Relaxed structures: Ag2ZnSiSe4

In Ag2ZnSiSe4, a fraction x of the Se atoms was replaced by S. Every composition used one cell of 8 atoms with 4 of these sites, and the atoms and the lattice relaxed.

Ag2ZnSiSe4 (I-4), relaxed in r2SCAN+D3(BJ)-ATM (our DFT code):
{"group": "I-4", "cell": {"a": 5.956, "c": 10.732}, "sites": [["Ag", "2a", 0, 0, 0], ["Ag", "2d", 0, 0.5, 0.75], ["Se", "8g", 0.2102, 0.2641, 0.3707], ["Si", "2c", 0, 0.5, 0.25], ["Zn", "2b", 0, 0, 0.5]]}

Ag2ZnSiSe4 (I-4), relaxed in MS-PBEl (VASP):
{"group": "I-4", "cell": {"a": 5.986, "c": 10.929}, "sites": [["Ag", "2a", 0, 0, 0], ["Ag", "2d", 0, 0.5, 0.75], ["Se", "8g", 0.2118, 0.2653, 0.3703], ["Si", "2c", 0, 0.5, 0.25], ["Zn", "2b", 0, 0, 0.5]]}

Ag2ZnSiSe4 (I-4), relaxed in r2SCANh (our DFT code):
{"group": "I-4", "cell": {"a": 5.979, "c": 10.778}, "sites": [["Ag", "2a", 0, 0, 0], ["Ag", "2d", 0, 0.5, 0.75], ["Se", "8g", 0.2087, 0.265, 0.3704], ["Si", "2c", 0, 0.5, 0.25], ["Zn", "2b", 0, 0, 0.5]]}

Ag2ZnSiSe4 (I-4), relaxed in HSE06 (VASP):
{"group": "I-4", "cell": {"a": 5.986, "c": 10.887}, "sites": [["Ag", "2a", 0, 0, 0], ["Ag", "2d", 0, 0.5, 0.75], ["Se", "8g", 0.2089, 0.2662, 0.3698], ["Si", "2c", 0, 0.5, 0.25], ["Zn", "2b", 0, 0, 0.5]]}

Ag2ZnSiSe3S (P1), relaxed in LDA (CP2K):
8
Lattice="-2.8183 2.9243 5.2478 2.864 -2.9433 5.2831 2.801 2.9261 -5.2582" pbc="T T T"
Se 1.552 1.27 -1.22
Ag 5.348 -0.036 0.207
Se 1.336 4.263 1.355
Ag 3.167 -0.056 2.504
Si 0.002 2.911 2.623
Se 1.3 1.429 3.769
Zn 0.013 0.013 5.236
S 1.509 -1.099 6.635

Ag2ZnSiSe2S2 (C2), relaxed in r2SCAN (our DFT code):
{"group": "C2", "cell": {"a": 8.242, "b": 10.487, "c": 5.738, "beta": 133.85}, "sites": [["Ag", "2a", 0, 0.0204, 0], ["Ag", "2b", 0, 0.2344, 0.5], ["S", "4c", 0.1956, 0.6295, 0.4629], ["Se", "4c", 0.2347, 0.8694, 0.9519], ["Si", "2b", 0, 0.7452, 0.5], ["Zn", "2a", 0, 0.5023, 0]]}

Ag2ZnSiSe2S2 (C2), relaxed in LDA (VASP):
{"group": "C2", "cell": {"a": 7.979, "b": 10.522, "c": 5.574, "beta": 133.83}, "sites": [["Ag", "2a", 0, 0.0197, 0], ["Ag", "2b", 0, 0.2342, 0.5], ["S", "4c", 0.2042, 0.6287, 0.4682], ["Se", "4c", 0.2377, 0.8701, 0.9637], ["Si", "2b", 0, 0.7458, 0.5], ["Zn", "2a", 0, 0.5028, 0]]}

Ag2ZnSiSe2S2 (C2), relaxed in r2SCAN+D3(BJ)-ATM (our DFT code):
{"group": "C2", "cell": {"a": 8.208, "b": 10.427, "c": 5.708, "beta": 133.76}, "sites": [["Ag", "2a", 0, 0.0214, 0], ["Ag", "2b", 0, 0.2334, 0.5], ["S", "4c", 0.1958, 0.6294, 0.4625], ["Se", "4c", 0.2348, 0.8695, 0.9533], ["Si", "2b", 0, 0.7455, 0.5], ["Zn", "2a", 0, 0.5019, 0]]}

Ag2ZnSiSe2S2 (C2), relaxed in MS-PBEl (VASP):
{"group": "C2", "cell": {"a": 8.272, "b": 10.628, "c": 5.794, "beta": 134.31}, "sites": [["Ag", "2a", 0, 0.0134, 0], ["Ag", "2b", 0, 0.2406, 0.5], ["S", "4c", 0.1985, 0.6298, 0.4683], ["Se", "4c", 0.2351, 0.8689, 0.951], ["Si", "2b", 0, 0.7437, 0.5], ["Zn", "2a", 0, 0.5048, 0]]}

Ag2ZnSiSe2S2 (C2), relaxed in r2SCANh (our DFT code):
{"group": "C2", "cell": {"a": 8.251, "b": 10.467, "c": 5.75, "beta": 133.94}, "sites": [["Ag", "2a", 0, 0.0189, 0], ["Ag", "2b", 0, 0.2357, 0.5], ["S", "4c", 0.1951, 0.6297, 0.4632], ["Se", "4c", 0.2344, 0.8692, 0.95], ["Si", "2b", 0, 0.7449, 0.5], ["Zn", "2a", 0, 0.5027, 0]]}

Ag2ZnSiSe2S2 (C2), relaxed in HSE06 (VASP):
{"group": "C2", "cell": {"a": 8.267, "b": 10.563, "c": 5.776, "beta": 134.14}, "sites": [["Ag", "2a", 0, 0.0157, 0], ["Ag", "2b", 0, 0.239, 0.5], ["S", "4c", 0.1962, 0.6303, 0.4659], ["Se", "4c", 0.2336, 0.8686, 0.9479], ["Si", "2b", 0, 0.7441, 0.5], ["Zn", "2a", 0, 0.5035, 0]]}

Ag2ZnSiSeS3 (P1), relaxed in PBEsol (our DFT code):
8
Lattice="-2.8847 2.803 5.2236 2.822 -2.8091 5.193 2.8927 2.817 -5.2269" pbc="T T T"
S 1.71 1.284 -1.344
Se 1.327 4.042 1.309
Si -0.034 2.764 2.626
Ag 2.912 0.006 2.672
S 1.171 1.456 3.829
Ag 2.723 -2.697 5.086
Zn 0.017 -0.034 5.195
S 1.454 -1.202 6.598

Ag2ZnSiSeS3 (P1), relaxed in HSE06 (VASP):
8
Lattice="-2.9496 2.8589 5.2317 2.8706 -2.882 5.2021 2.9527 2.8852 -5.2445" pbc="T T T"
S 1.766 1.3 -1.377
Se 1.341 4.073 1.332
Ag 2.951 0.035 2.644
Si -0.049 2.824 2.634
S 1.131 1.511 3.831
Ag 2.807 -2.804 5.12
Zn 0.002 -0.047 5.198
S 1.503 -1.199 6.604

Ag2ZnSiSeS3 (P1), relaxed in LDA (CP2K):
8
Lattice="-2.8646 2.7844 5.1917 2.8024 -2.7652 5.1474 2.8695 2.7699 -5.1811" pbc="T T T"
S 1.72 1.27 -1.326
Se 1.299 4.004 1.278
Si -0.03 2.732 2.612
Ag 2.869 -0.037 2.657
S 1.185 1.447 3.804
Ag 2.693 -2.61 5.032
Zn 0.031 -0.012 5.164
S 1.427 -1.183 6.57

Ag2ZnSiS4 (I-4), relaxed in MS-PBEl (VASP):
{"group": "I-4", "cell": {"a": 5.713, "c": 10.362}, "sites": [["Ag", "2a", 0, 0, 0], ["Ag", "2d", 0, 0.5, 0.75], ["S", "8g", 0.203, 0.2684, 0.3684], ["Si", "2c", 0, 0.5, 0.25], ["Zn", "2b", 0, 0, 0.5]]}

Ag2ZnSiS4 (I-4), relaxed in r2SCANh (our DFT code):
{"group": "I-4", "cell": {"a": 5.711, "c": 10.195}, "sites": [["Ag", "2a", 0, 0, 0], ["Ag", "2d", 0, 0.5, 0.75], ["S", "8g", 0.2012, 0.2677, 0.3688], ["Si", "2c", 0, 0.5, 0.25], ["Zn", "2b", 0, 0, 0.5]]}

Ag2ZnSiS4 (I-4), relaxed in LDA (CP2K):
{"group": "I-4", "cell": {"a": 5.545, "c": 10.214}, "sites": [["Ag", "2a", 0, 0, 0], ["Ag", "2d", 0, 0.5, 0.75], ["S", "8g", 0.2094, 0.2649, 0.3694], ["Si", "2c", 0, 0.5, 0.25], ["Zn", "2b", 0, 0, 0.5]]}
